Relaxed structures from a DFT study of interstitial H near the interface of amorphous SiO2 on amorphous InGaZnO4

They can include metastable forms and reference structures, such as a clean host or a free molecule. Learned potentials proposed many of the starting structures, and made any amorphous part.

A periodic cell (Ga20HIn20O150Si35Zn20, charge -1), relaxed in r2SCAN:
246
Lattice="11 0 0 0 11 0 0 0 26.3236" pbc="T T T"
O 6.894 4.558 0.008
O 7.596 9.997 0.138
Si 9.283 10.042 0.139
O 6.747 1.908 0.393
O 9.752 0.503 0.532
Zn 8.805 2.077 0.525
O 1.485 7.484 0.493
O 4.647 3.744 0.561
Zn 0.404 5.781 0.644
Ga 6.26 0.172 0.732
O 2.167 2.534 0.727
O 2.116 10.474 0.79
In 5.371 5.824 0.941
O 9.441 5.82 1.119
O 6.633 7.483 1.137
O 9.932 8.947 1.171
H 8.816 4.271 1.862
Ga 0.876 8.668 1.948
Zn 3.014 3.887 1.997
In 8.591 7.487 1.997
In 1.901 0.998 2.197
O 9.042 3.352 2.161
O 1.09 4.763 2.222
O 6.054 10.791 2.488
O 4.282 5.396 2.689
Zn 4.643 9.348 2.721
O 2.668 8.427 2.831
Ga 10.803 3.624 2.94
O 5.983 2.868 3.146
O 10.898 7.433 3.102
O 0.717 10.214 3.141
O 0.304 1.925 3.175
O 3.517 10.906 3.318
O 3.065 2.523 3.453
Zn 7.807 2.501 3.586
Zn 3.657 6.988 3.748
O 8.144 8.55 3.739
Ga 5.568 4.545 3.794
O 7.063 5.637 3.901
Zn 7.411 10.303 3.866
In 5.03 1.202 4.007
Zn 0.786 5.937 4.008
Ga 2.246 9.823 4.143
O 8.569 0.851 4.206
O 5.127 8.207 4.272
O 10.38 4.501 4.54
In 10.642 0.598 4.673
In 9.95 8.197 4.836
Zn 6.83 7.407 4.92
O 2.436 6.147 4.971
Ga 2.582 2.224 5.22
O 6.175 10.897 5.288
O 1.745 0.586 5.379
In 8.399 4.947 5.445
O 4.787 4.592 5.464
O 7.298 3.134 5.577
O 2.66 9.024 5.715
O 10.623 9.841 5.814
O 4.284 1.9 5.926
O 8.61 6.963 5.929
Zn 5.032 9.318 5.978
O 0.213 6.992 6.118
O 10.107 1.848 6.327
O 1.882 3.575 6.314
Ga 3.182 4.996 6.314
In 7.92 1.211 6.38
Zn 10.879 3.639 6.403
Ga 1.918 7.537 6.537
Ga 5.641 3.496 6.748
O 6.208 7.928 6.947
In 1.982 10.497 7.245
O 9.466 4.763 7.338
O 3.06 6.409 7.47
Ga 10.012 6.631 7.532
O 8.176 10.48 7.495
O 6.147 1.819 7.635
O 4.249 10.142 7.588
Ga 4.516 0.96 7.684
O 6.617 4.9 7.658
Zn 10.044 9.82 7.682
O 4.024 3.911 7.922
Ga 7.522 8.8 7.898
O 2.751 1.271 8.196
O 1.586 8.62 8.191
Zn 5.63 6.589 8.347
O 9.225 8.119 8.348
Zn 10.362 1.649 8.369
O 8.496 2.207 8.485
Ga 2.403 3.042 8.462
O 0.332 10.997 8.495
Ga 7.971 4.019 8.624
O 0.559 3.244 8.764
O 0.372 6.154 8.801
Ga 6.835 1.451 9.433
In 2.288 6.959 9.422
O 4.357 7.619 9.518
O 6.833 9.075 9.606
O 5.039 0.712 9.71
Ga 10.777 4.67 9.675
In 4.758 9.606 9.736
O 6.63 3.289 9.946
Zn 4.848 4.115 9.855
O 8.943 4.885 9.966
Zn 0.944 9.649 9.987
O 3.136 3.037 10.261
O 6.27 6.075 10.448
O 3.474 5.559 10.612
O 2.85 10.117 10.761
O 7.68 0.689 10.896
In 8.376 9.6 10.876
O 10.324 10.314 10.872
In 3.159 1.125 10.983
O 1.385 8.007 11.109
Ga 7.92 5.845 11.233
O 0.535 4.969 11.343
Ga 4.776 6.734 11.327
O 9.774 2.517 11.433
Zn 2.362 4.262 11.546
O 8.967 7.294 11.674
Ga 10.581 0.892 11.815
In 7.74 2.684 11.809
O 1.278 1.597 11.974
O 4.758 8.493 12.065
O 5.714 2.515 12.377
In 0.133 6.907 12.352
Zn 10.572 3.834 12.624
O 7.612 4.654 12.616
In 2.691 8.933 12.727
O 7.567 9.466 12.805
O 3.607 1.113 13.076
O 4.567 5.723 13.106
O 9.933 0.067 13.413
O 2.178 6.867 13.413
O 2.452 4.168 13.483
Zn 8.507 7.905 13.549
Ga 5.758 9.202 13.527
Zn 7.913 0.225 13.609
Si 5.111 1.538 13.557
O 5.935 0.134 13.669
O 10.229 5.499 13.656
O 10.4 8.394 13.706
O 1.371 10.162 13.782
In 5.953 4.224 13.908
Si 3.11 5.627 13.91
In 1.897 2.029 13.991
O 8.213 2.104 14.011
Si 10.831 9.892 14.147
O 10.857 2.693 14.165
O 6.654 7.773 14.425
O 4.079 9.22 14.523
O 5.102 2.531 14.809
Si 9.456 2.546 14.979
Si 9.752 5.45 15.196
O 8.654 6.646 15.437
O 9.08 4.025 15.55
O 3.408 5.659 15.506
O 6.346 5.309 15.554
Si 7.003 6.736 15.638
O 10.358 10.03 15.711
O 2.111 2.029 15.975
O 0.037 5.684 16.136
Si 4.051 9.702 16.083
O 9.705 1.551 16.227
O 5.368 10.616 16.285
O 2.737 10.523 16.52
O 7.89 10.754 16.508
Si 9.492 0.007 16.656
Si 3.588 5.132 17.027
Si 2.472 1.015 17.14
O 4.391 3.755 17.082
O 6.655 7.409 17.066
O 4.222 8.474 17.11
Si 6.504 0.198 17.248
O 6.32 1.8 17.399
Si 0.574 5.521 17.635
O 2.091 4.967 17.654
Si 4.966 2.535 17.938
Si 5.26 7.512 17.885
O 3.792 1.425 18.012
O 4.448 6.126 17.986
O 1.272 0.957 18.227
O 9.935 10.762 18.185
O 0.543 7.011 18.286
O 10.587 4.554 18.491
O 6.437 10.557 18.737
Si 10.921 0.719 19.045
O 10.069 2.076 19.291
O 5.726 8.091 19.338
O 5.361 3.093 19.42
O 2.58 8.131 19.601
Si 1.138 7.397 19.722
Si 10.339 3.586 19.759
Si 5.854 9.621 19.906
O 4.328 9.978 20.345
O 3.119 4.015 20.415
O 0.277 0.046 20.462
O 0.15 8.408 20.51
O 1.338 6.041 20.569
O 0.652 3.527 20.69
Si 4.7 3.856 20.661
O 9.11 4.129 20.689
O 5.258 5.369 20.859
Si 3.315 8.838 20.867
Si 1.778 4.585 21.086
O 6.727 9.797 21.245
Si 0.596 9.739 21.338
O 4.03 7.662 21.739
O 2.166 9.589 21.72
O 4.952 3.022 22.023
Si 5.011 6.42 22.063
Si 8.813 3.989 22.273
O 6.478 6.988 22.385
O 7.534 3.047 22.523
O 1.94 4.722 22.679
O 10.815 9.849 22.725
O 8.898 8.069 22.84
Si 6.742 10.375 22.778
O 6.062 0.844 22.868
Si 6.101 2.443 22.994
O 10.145 3.458 23.016
O 8.522 5.439 23
O 8.32 10.63 23.108
Si 7.84 6.918 23.205
O 4.386 5.583 23.331
Si 9.425 9.503 23.427
O 6.079 9.356 23.812
Si 2.927 5.092 23.892
O 5.787 2.906 24.514
Si 10.57 3.484 24.586
O 2.343 6.389 24.678
O 0.744 2.408 24.824
O 2.975 3.738 24.792
O 7.563 6.953 24.812
O 9.699 9.45 25.006
O 2.978 0.959 25.091
O 2.801 9.11 25.065
O 10.871 4.992 25.166
Si 2.257 2.406 25.437
O 9.151 3.189 25.353
In 8.684 5.32 25.59
In 6.136 8.483 25.649
Si 2.707 7.599 25.702
Si 3.142 10.509 25.87
Si 5.955 3.23 26.093
O 4.255 7.301 26.194
O 4.754 10.344 26.31

A periodic cell (Ga20HIn20O150Si35Zn20, charge +1), relaxed in r2SCAN:
246
Lattice="11 0 0 0 11 0 0 0 26.3236" pbc="T T T"
O 6.87 4.532 0.049
O 4.751 10.274 0.042
Si 9.397 10.1 0.101
O 7.702 9.864 0.271
O 9.788 0.585 0.42
O 6.737 1.836 0.377
O 1.552 7.487 0.458
Zn 8.822 2.147 0.633
O 4.641 3.682 0.554
Zn 0.474 5.789 0.598
Ga 6.314 0.098 0.733
O 2.159 2.513 0.764
O 2.084 10.406 0.79
In 5.298 5.743 0.869
O 9.531 6.234 1.117
O 6.395 7.528 1.131
O 10.094 9.066 1.179
In 8.36 7.848 1.672
Ga 1.083 8.865 1.754
Zn 2.946 3.88 2.031
In 1.912 1.014 2.227
O 8.995 3.27 2.183
O 1.005 4.742 2.222
H 10.517 6.89 2.447
O 6.085 10.736 2.49
O 4.264 5.367 2.658
Zn 4.664 9.338 2.702
O 2.757 8.453 2.786
Ga 10.651 3.584 2.873
O 5.979 2.802 3.148
O 0.089 7.381 3.082
O 0.773 10.213 3.122
O 0.382 1.966 3.275
O 3.531 10.918 3.289
O 3.094 2.527 3.472
Zn 7.844 2.475 3.499
O 8.181 8.553 3.602
Zn 3.672 6.978 3.732
Ga 5.532 4.472 3.771
O 6.984 5.585 3.915
Zn 7.411 10.28 3.915
In 5.04 1.173 4.025
Zn 0.82 5.754 4.122
O 8.561 0.816 4.245
Ga 2.279 9.836 4.153
O 5.151 8.185 4.258
O 10.342 4.464 4.528
In 10.646 0.585 4.667
In 9.924 8.144 4.752
Zn 6.819 7.359 4.862
O 2.48 6.115 4.955
Ga 2.572 2.196 5.221
O 6.145 10.845 5.288
O 1.765 0.532 5.38
O 4.766 4.529 5.443
In 8.365 4.908 5.394
O 7.29 3.1 5.56
O 2.695 8.978 5.686
O 10.619 9.775 5.709
O 8.577 6.941 5.789
O 4.274 1.86 5.926
O 0.211 6.945 6.025
Zn 5.032 9.27 5.997
O 10.129 1.806 6.335
O 1.864 3.563 6.277
Ga 3.196 4.958 6.331
In 7.949 1.222 6.391
Zn 10.864 3.601 6.408
Ga 1.913 7.506 6.505
Ga 5.645 3.469 6.734
O 6.226 7.91 6.953
O 9.446 4.758 7.27
In 2.022 10.456 7.255
O 8.226 10.439 7.4
O 3.049 6.39 7.452
Ga 10.047 6.58 7.487
O 6.147 1.797 7.622
O 6.611 4.885 7.625
Zn 10.087 9.759 7.602
O 4.244 10.119 7.592
Ga 4.513 0.939 7.69
O 4.007 3.882 7.901
Ga 7.539 8.801 7.886
O 1.541 8.577 8.121
O 2.74 1.256 8.173
O 9.24 8.067 8.235
Zn 10.355 1.602 8.389
Zn 5.67 6.595 8.379
O 8.496 2.206 8.459
Ga 2.389 3.017 8.464
O 0.331 10.948 8.452
Ga 7.957 4.015 8.612
O 0.542 3.222 8.735
O 0.399 6.097 8.733
Ga 6.808 1.47 9.433
In 2.287 6.961 9.399
O 4.349 7.63 9.499
O 6.869 9.104 9.591
O 5.022 0.708 9.696
Ga 10.776 4.652 9.666
In 4.777 9.601 9.78
O 6.62 3.303 9.922
Zn 4.832 4.101 9.857
O 8.944 4.917 9.908
Zn 0.918 9.664 10.005
O 3.12 3.028 10.245
O 6.274 6.101 10.406
O 3.481 5.55 10.574
O 2.834 10.119 10.739
O 10.303 10.368 10.843
O 7.662 0.702 10.864
In 8.362 9.642 10.93
In 3.138 1.124 10.996
O 1.369 8.006 11.062
Ga 7.922 5.852 11.207
O 0.532 4.98 11.318
Ga 4.773 6.73 11.319
O 9.762 2.542 11.406
Zn 2.359 4.269 11.533
O 8.953 7.312 11.65
Ga 10.569 0.922 11.835
In 7.732 2.659 11.833
O 1.268 1.622 11.964
O 4.766 8.514 12.029
O 5.694 2.514 12.34
In 0.132 6.919 12.342
Zn 10.56 3.855 12.615
O 7.599 4.654 12.573
In 2.695 8.941 12.732
O 7.577 9.484 12.848
O 3.594 1.113 13.067
O 4.566 5.734 13.069
O 9.914 0.071 13.402
O 2.185 6.88 13.373
Si 5.102 1.544 13.536
O 2.45 4.184 13.459
Ga 5.752 9.205 13.532
O 10.225 5.517 13.638
Zn 8.504 7.89 13.553
O 5.924 0.141 13.652
O 10.399 8.405 13.674
O 1.359 10.177 13.738
Zn 7.901 0.21 13.762
In 5.953 4.233 13.898
Si 3.113 5.639 13.891
In 1.895 2.051 13.995
O 8.207 2.114 14.008
O 10.847 2.697 14.136
Si 10.826 9.9 14.13
O 6.623 7.746 14.384
O 4.069 9.222 14.507
O 5.099 2.544 14.779
Si 9.457 2.563 14.974
Si 9.75 5.471 15.185
O 8.643 6.666 15.4
O 9.081 4.043 15.529
O 6.355 5.301 15.542
O 3.42 5.664 15.479
Si 6.987 6.739 15.619
O 10.359 10.036 15.692
O 2.111 2.056 15.97
O 0.031 5.706 16.125
Si 4.042 9.707 16.076
O 9.714 1.559 16.209
O 5.375 10.601 16.266
O 2.736 10.549 16.491
O 7.889 10.775 16.45
Si 9.496 0.015 16.642
Si 3.588 5.126 17.007
O 6.633 7.427 17.034
Si 2.467 1.033 17.135
O 4.4 3.754 17.055
O 4.199 8.479 17.102
Si 6.505 0.193 17.234
O 6.312 1.792 17.386
O 2.088 4.947 17.617
Si 0.575 5.514 17.622
Si 4.968 2.543 17.931
Si 5.244 7.515 17.87
O 3.786 1.438 18.01
O 4.441 6.124 17.965
O 1.255 0.963 18.203
O 9.919 10.765 18.171
O 0.57 6.994 18.287
O 10.582 4.548 18.473
O 6.458 10.54 18.718
Si 10.909 0.723 19.033
O 10.045 2.072 19.281
O 5.725 8.083 19.322
O 5.378 3.12 19.402
O 2.606 8.088 19.622
Si 10.345 3.579 19.744
Si 1.151 7.376 19.729
Si 5.862 9.61 19.89
O 4.34 9.97 20.337
O 0.279 0.045 20.444
O 3.156 4.067 20.405
O 0.162 8.404 20.49
O 0.684 3.487 20.635
O 1.319 6.028 20.6
Si 4.734 3.885 20.65
O 9.154 4.142 20.716
O 5.314 5.39 20.884
Si 3.331 8.83 20.872
Si 1.782 4.561 21.062
O 6.731 9.77 21.243
Si 0.606 9.736 21.311
O 2.173 9.587 21.711
O 4.061 7.676 21.771
O 4.977 3.041 22.012
Si 5.017 6.415 22.097
Si 8.841 3.983 22.293
O 7.565 3.033 22.524
O 6.455 6.968 22.554
O 1.914 4.622 22.668
O 10.812 9.832 22.696
O 6.074 0.85 22.836
Si 6.743 10.381 22.758
O 8.891 8.036 22.901
Si 6.123 2.447 22.973
O 10.169 3.446 23.047
O 8.537 5.409 23.058
O 8.315 10.601 23.13
O 4.342 5.555 23.329
Si 7.863 6.869 23.297
Si 9.437 9.484 23.413
O 6.036 9.42 23.832
Si 2.887 5.048 23.861
O 5.803 2.895 24.506
Si 10.544 3.452 24.622
O 2.256 6.364 24.604
O 2.941 3.735 24.832
O 0.722 2.379 24.88
O 7.605 6.93 24.922
O 2.825 9.095 25.034
O 9.756 9.451 24.993
O 2.979 0.939 25.159
O 10.857 4.949 25.255
O 9.111 3.19 25.374
Si 2.239 2.394 25.466
Si 2.704 7.558 25.597
In 6.048 8.42 25.555
In 8.712 5.275 25.787
Si 3.154 10.47 25.873
O 4.249 7.191 26.036
Si 5.962 3.173 26.088

A periodic cell (Ga20HIn20O150Si35Zn20, charge -1), relaxed in r2SCAN:
246
Lattice="11 0 0 0 11 0 0 0 26.3236" pbc="T T T"
O 6.908 4.628 0.025
O 4.707 10.309 0.021
Si 9.079 10.184 0.088
O 9.682 0.639 0.19
O 6.671 1.993 0.439
O 4.64 3.863 0.528
Zn 8.806 2.211 0.581
Zn 0.562 5.857 0.61
O 2.248 6.781 0.573
H 0.489 8.532 0.61
Ga 6.159 0.258 0.67
O 2.198 2.599 0.732
In 5.359 5.894 0.863
O 2.176 10.592 0.908
O 9.634 6.158 1.026
O 6.593 7.563 1.158
O 9.286 9.398 1.466
Zn 2.971 4.015 1.959
In 8.554 7.583 2
Ga 0.925 8.79 2.036
In 1.943 1.125 2.24
O 9.05 3.268 2.18
O 1.035 4.765 2.291
O 6.056 10.836 2.45
O 4.329 5.473 2.675
Zn 4.627 9.434 2.727
Ga 10.671 3.653 2.909
O 2.676 8.528 2.878
O 6.013 2.904 3.18
O 10.885 7.559 3.193
O 0.732 10.327 3.211
O 0.464 2.075 3.388
O 3.543 10.984 3.407
Zn 7.867 2.523 3.467
O 3.158 2.615 3.453
Zn 3.619 7.029 3.713
Ga 5.554 4.574 3.785
O 8.063 8.505 3.848
Zn 7.451 10.312 3.766
Zn 0.748 5.968 3.932
In 5.077 1.256 4.021
O 7.023 5.673 3.988
O 8.56 0.859 4.219
Ga 2.253 9.924 4.207
O 5.082 8.257 4.283
O 10.311 4.556 4.555
In 10.64 0.629 4.668
O 2.395 6.182 4.947
In 9.896 8.211 4.896
Zn 6.77 7.417 4.962
Ga 2.571 2.25 5.174
O 6.208 10.917 5.261
O 1.756 0.609 5.441
O 4.763 4.618 5.46
In 8.369 4.952 5.466
O 7.274 3.151 5.606
O 2.614 9.051 5.75
O 10.527 9.891 5.837
O 4.274 1.929 5.937
O 8.594 6.95 6.02
Zn 5.042 9.369 5.957
O 0.181 7.03 6.162
In 7.902 1.215 6.341
O 10.092 1.874 6.324
O 1.872 3.584 6.298
Zn 10.864 3.666 6.328
Ga 3.146 5.016 6.271
Ga 1.888 7.549 6.529
Ga 5.621 3.505 6.734
O 6.194 7.952 6.957
In 1.982 10.511 7.283
O 9.461 4.753 7.359
O 3.006 6.4 7.458
Ga 9.975 6.644 7.549
O 6.141 1.829 7.631
O 4.256 10.158 7.572
O 8.117 10.524 7.55
Ga 4.513 0.977 7.685
O 6.599 4.907 7.67
Zn 10.004 9.878 7.71
O 4.017 3.923 7.926
Ga 7.508 8.817 7.913
O 2.757 1.276 8.239
O 1.586 8.638 8.224
Zn 10.367 1.688 8.341
Zn 5.642 6.585 8.357
O 9.214 8.16 8.37
O 0.321 0.026 8.504
O 8.495 2.208 8.478
Ga 2.409 3.056 8.458
Ga 7.964 4.011 8.618
O 0.576 3.258 8.771
O 0.337 6.182 8.827
Ga 6.853 1.431 9.405
In 2.277 6.955 9.414
O 4.354 7.607 9.495
O 6.82 9.035 9.628
O 5.047 0.693 9.702
Ga 10.764 4.674 9.666
In 4.752 9.594 9.73
O 6.632 3.268 9.941
Zn 4.856 4.095 9.853
O 8.932 4.875 9.966
Zn 0.927 9.624 9.987
O 3.144 3.036 10.266
O 6.253 6.044 10.448
O 3.45 5.558 10.6
O 2.846 10.101 10.742
O 7.681 0.658 10.869
In 8.364 9.575 10.897
O 10.311 10.284 10.865
In 3.139 1.112 10.953
O 1.386 7.989 11.115
Ga 7.906 5.814 11.24
O 0.527 4.947 11.337
Ga 4.761 6.712 11.323
O 9.761 2.49 11.426
Zn 2.357 4.251 11.547
O 8.948 7.269 11.675
Ga 10.568 0.866 11.808
In 7.73 2.638 11.81
O 1.265 1.575 11.958
O 4.751 8.472 12.046
O 5.704 2.487 12.361
In 0.135 6.877 12.353
Zn 10.57 3.802 12.617
O 7.603 4.615 12.611
In 2.688 8.912 12.724
O 7.572 9.442 12.83
O 3.59 1.079 13.045
O 4.558 5.69 13.087
O 9.92 0.037 13.401
O 2.177 6.841 13.405
Si 5.092 1.505 13.532
O 2.444 4.141 13.482
Ga 5.751 9.168 13.521
O 5.92 0.105 13.637
Zn 8.508 7.868 13.559
Zn 7.903 0.189 13.679
O 10.238 5.468 13.651
O 10.404 8.371 13.69
O 1.365 10.151 13.757
In 5.939 4.187 13.901
Si 3.107 5.6 13.907
In 1.89 1.987 13.992
O 8.206 2.075 14.02
Si 10.829 9.87 14.133
O 10.85 2.655 14.152
O 6.627 7.718 14.398
O 4.067 9.175 14.504
O 5.062 2.499 14.782
Si 9.458 2.517 14.983
Si 9.757 5.427 15.193
O 8.645 6.62 15.397
O 9.091 4 15.546
O 6.352 5.261 15.544
O 3.421 5.639 15.496
Si 6.993 6.696 15.618
O 10.368 10.005 15.697
O 2.058 1.962 15.982
O 0.027 5.687 16.141
Si 4.054 9.657 16.068
O 9.711 1.519 16.227
O 5.38 10.563 16.23
O 2.741 10.477 16.501
O 7.898 10.721 16.466
Si 9.501 10.972 16.654
Si 3.591 5.112 17.023
O 6.663 7.377 17.043
Si 2.461 0.956 17.147
O 4.374 3.722 17.061
O 4.235 8.437 17.1
Si 6.502 0.163 17.203
O 6.313 1.765 17.316
O 2.091 4.964 17.637
Si 0.563 5.491 17.643
Si 4.973 2.498 17.899
Si 5.278 7.484 17.882
O 3.798 1.385 17.98
O 4.468 6.095 17.974
O 9.936 10.695 18.176
O 1.289 0.853 18.26
O 0.506 6.963 18.329
O 10.597 4.467 18.451
O 6.413 10.538 18.69
Si 10.927 0.623 19.074
O 10.077 1.987 19.289
O 5.764 8.075 19.319
O 5.42 3.037 19.365
O 2.568 8.081 19.612
Si 10.376 3.502 19.733
Si 1.137 7.327 19.762
Si 5.869 9.61 19.89
O 3.2 3.976 20.345
O 4.338 9.921 20.341
O 1.37 5.944 20.549
O 0.254 10.93 20.49
O 0.731 3.412 20.594
Si 4.779 3.815 20.614
O 0.164 8.307 20.605
O 9.184 4.075 20.683
O 5.355 5.325 20.781
Si 3.334 8.774 20.874
Si 1.836 4.48 21.023
O 6.777 9.853 21.191
Si 0.609 9.654 21.413
O 4.079 7.584 21.696
O 2.194 9.522 21.746
O 5.029 2.973 21.969
Si 5.077 6.347 22.012
Si 8.88 3.964 22.272
O 6.525 6.931 22.378
O 7.596 3.031 22.517
O 1.98 4.549 22.613
O 8.934 8.031 22.846
O 10.864 9.78 22.825
Si 6.79 10.372 22.753
O 6.135 0.847 22.911
Si 6.161 2.448 22.995
O 10.214 3.439 23.013
O 8.591 5.417 22.964
O 8.367 10.573 23.123
O 4.445 5.431 23.209
Si 7.889 6.865 23.203
Si 9.448 9.437 23.499
O 6.056 9.322 23.697
Si 2.966 5.027 23.788
O 2.427 6.447 24.363
O 5.821 2.962 24.5
Si 10.587 3.501 24.598
O 2.985 3.725 24.774
O 7.614 6.921 24.809
O 0.737 2.403 24.864
O 2.946 0.928 25.118
O 9.609 9.327 25.105
O 10.935 4.992 25.185
O 2.744 9.023 25.242
O 9.134 3.267 25.329
Si 2.258 2.404 25.437
In 6.232 8.508 25.547
Si 2.925 7.414 25.582
In 8.759 5.348 25.706
O 4.557 7.197 25.744
Si 3.104 10.482 25.932
Si 5.958 3.315 26.081
O 7.417 10.215 26.157

A periodic cell (Ga20HIn20O150Si35Zn20, charge -1), relaxed in r2SCAN:
246
Lattice="11 0 0 0 11 0 0 0 26.3236" pbc="T T T"
Si 9.32 10.083 0.112
O 6.811 4.665 0.188
O 7.611 9.939 0.195
O 9.724 0.586 0.315
O 6.705 1.944 0.379
O 1.523 7.482 0.442
Zn 8.817 2.17 0.599
O 4.587 3.77 0.577
Ga 6.287 0.199 0.727
Zn 0.807 5.614 0.652
O 2.162 2.474 0.775
O 2.078 10.45 0.792
In 5.252 5.916 0.915
O 9.998 9.085 1.226
O 5.981 7.917 1.352
O 10.062 5.308 1.669
In 8.209 7.729 1.718
Ga 0.892 8.677 1.883
Zn 3.147 3.777 2.032
In 1.939 0.959 2.246
H 10.188 6.118 2.224
O 9.08 3.006 2.287
O 1.399 4.676 2.321
O 6.166 10.838 2.497
Zn 4.862 9.19 2.577
O 4.394 5.391 2.734
Ga 10.725 3.668 2.802
O 2.707 8.308 2.783
O 0.039 7.367 3.059
O 6.026 2.796 3.215
O 0.805 10.185 3.165
O 3.632 10.758 3.247
O 0.508 2.043 3.335
O 3.231 2.396 3.467
Zn 7.863 2.388 3.55
O 8.147 8.527 3.656
Ga 5.644 4.481 3.807
Zn 3.745 6.961 3.772
Zn 0.967 5.86 3.946
Zn 7.452 10.273 3.917
In 5.051 1.115 4.007
O 7.081 5.608 3.956
Ga 2.374 9.682 4.055
O 8.612 0.769 4.332
O 5.184 8.19 4.321
O 10.461 4.524 4.506
In 10.718 0.605 4.655
In 9.994 8.14 4.692
Zn 6.883 7.375 4.918
O 2.526 6.141 5.018
Ga 2.617 2.195 5.206
O 6.201 10.857 5.321
O 1.799 0.564 5.408
In 8.499 4.911 5.351
O 4.83 4.543 5.47
O 7.366 3.135 5.622
O 2.698 9 5.703
O 10.518 9.814 5.722
O 4.315 1.857 5.948
O 8.671 6.939 5.85
Zn 5.07 9.293 5.987
O 0.257 7.02 6.081
O 10.18 1.851 6.331
O 1.939 3.555 6.308
Zn 10.937 3.639 6.305
Ga 3.252 4.966 6.346
In 7.993 1.209 6.399
Ga 1.968 7.504 6.518
Ga 5.715 3.478 6.742
O 6.268 7.918 6.977
In 2.052 10.481 7.228
O 9.507 4.757 7.293
O 3.104 6.391 7.492
Ga 10.044 6.629 7.459
O 6.196 1.808 7.641
Zn 10.074 9.804 7.603
O 4.291 10.128 7.595
O 8.193 10.515 7.592
Ga 4.561 0.95 7.678
O 6.626 4.895 7.693
O 4.062 3.889 7.929
Ga 7.559 8.813 7.923
O 1.631 8.615 8.175
O 2.799 1.245 8.253
Zn 10.431 1.653 8.34
O 9.261 8.107 8.294
Zn 5.667 6.592 8.367
O 0.362 10.97 8.436
O 8.556 2.211 8.484
Ga 2.446 3.025 8.465
Ga 8.019 4.018 8.594
O 0.614 3.239 8.786
O 0.4 6.155 8.757
Ga 6.896 1.436 9.425
In 2.306 6.964 9.413
O 4.381 7.626 9.525
Ga 10.806 4.683 9.645
O 6.87 9.035 9.637
O 5.095 0.693 9.715
In 4.794 9.604 9.752
O 6.679 3.274 9.939
Zn 4.9 4.11 9.854
O 8.969 4.91 9.933
Zn 0.96 9.65 9.948
O 3.184 3.045 10.269
O 6.262 6.046 10.447
O 3.476 5.569 10.603
O 2.869 10.117 10.754
O 10.343 10.329 10.829
O 7.718 0.682 10.908
In 8.407 9.594 10.896
In 3.176 1.125 10.956
O 1.389 8.017 11.091
Ga 7.931 5.843 11.209
O 0.548 4.985 11.322
Ga 4.775 6.732 11.332
O 9.784 2.54 11.412
Zn 2.377 4.265 11.536
O 8.963 7.301 11.659
Ga 10.584 0.908 11.78
In 7.751 2.694 11.804
O 1.286 1.599 11.944
O 4.759 8.492 12.07
In 0.143 6.913 12.339
O 5.721 2.528 12.364
Zn 10.589 3.849 12.609
O 7.621 4.668 12.604
In 2.689 8.949 12.724
O 7.566 9.454 12.81
O 3.608 1.125 13.055
O 4.563 5.725 13.103
O 9.925 0.072 13.363
O 2.18 6.878 13.397
Si 5.112 1.549 13.541
O 2.441 4.178 13.473
Ga 5.749 9.209 13.538
O 5.93 0.14 13.639
Zn 7.906 0.229 13.571
O 10.235 5.512 13.644
Zn 8.501 7.891 13.556
O 10.397 8.404 13.671
O 1.358 10.177 13.773
In 5.96 4.231 13.904
Si 3.103 5.633 13.907
In 1.892 2.023 13.973
O 8.207 2.103 13.98
O 10.85 2.693 14.142
Si 10.812 9.904 14.119
O 6.635 7.789 14.442
O 4.059 9.244 14.52
O 5.102 2.539 14.793
Si 9.446 2.548 14.952
Si 9.739 5.452 15.181
O 8.64 6.652 15.412
O 9.055 4.027 15.508
O 6.336 5.318 15.55
O 3.386 5.673 15.503
Si 6.988 6.746 15.648
O 10.296 10.035 15.668
O 2.099 2.033 15.956
O 0.01 5.662 16.14
Si 4.032 9.729 16.084
O 9.683 1.553 16.2
O 5.335 10.665 16.264
O 2.711 10.535 16.532
O 7.849 10.776 16.522
Si 9.455 0.013 16.638
Si 3.56 5.152 17.032
Si 2.444 1.034 17.143
O 4.369 3.778 17.081
O 6.648 7.404 17.085
O 4.232 8.504 17.106
Si 6.461 0.228 17.256
O 6.287 1.83 17.411
Si 0.532 5.498 17.647
O 2.063 4.975 17.654
Si 5.248 7.532 17.9
O 3.758 1.454 18.018
Si 4.935 2.565 17.956
O 4.418 6.155 17.984
O 1.231 0.993 18.215
O 9.921 10.755 18.154
O 0.475 6.986 18.295
O 10.554 4.519 18.496
O 6.354 10.58 18.737
Si 10.882 0.722 19.033
O 10.004 2.059 19.293
O 5.331 3.127 19.432
O 5.701 8.119 19.353
O 2.496 8.119 19.603
Si 1.062 7.371 19.736
Si 10.298 3.562 19.78
Si 5.782 9.654 19.924
O 4.242 9.969 20.344
O 0.236 0.024 20.435
O 3.102 4.049 20.424
O 0.065 8.38 20.512
O 1.266 6.011 20.578
O 0.639 3.465 20.667
Si 4.684 3.897 20.68
O 9.115 4.128 20.743
O 5.243 5.411 20.871
Si 3.227 8.831 20.872
Si 1.73 4.554 21.082
Si 0.505 9.719 21.33
O 6.644 9.897 21.263
O 3.93 7.654 21.739
O 2.072 9.571 21.728
O 4.943 3.074 22.045
Si 4.933 6.435 22.088
Si 8.766 4.054 22.331
O 7.536 3.036 22.541
O 6.342 7.059 22.5
O 1.855 4.639 22.678
O 10.685 9.845 22.689
Si 6.649 10.443 22.811
O 8.761 8.058 22.929
O 6.009 0.923 22.954
Si 6.087 2.523 23.042
O 8.37 5.487 22.962
O 10.085 3.6 23.146
O 8.221 10.62 23.204
O 4.279 5.556 23.308
Si 7.705 6.907 23.33
Si 9.334 9.48 23.457
O 5.891 9.451 23.801
Si 2.82 5.098 23.872
O 5.791 3.064 24.546
O 2.2 6.457 24.528
Si 10.458 3.686 24.726
O 2.855 3.806 24.87
O 7.372 6.976 24.927
O 0.598 2.555 24.978
O 2.786 9.161 25.026
O 9.7 9.393 25.017
O 2.838 0.99 25.071
O 10.86 5.165 25.312
Si 2.143 2.441 25.483
O 9.057 3.488 25.548
Si 2.649 7.621 25.568
In 5.96 8.544 25.59
O 4.195 7.202 25.941
Si 3.09 10.556 25.859
Si 5.941 3.302 26.145
In 8.723 5.558 26.256
O 4.711 10.437 26.309
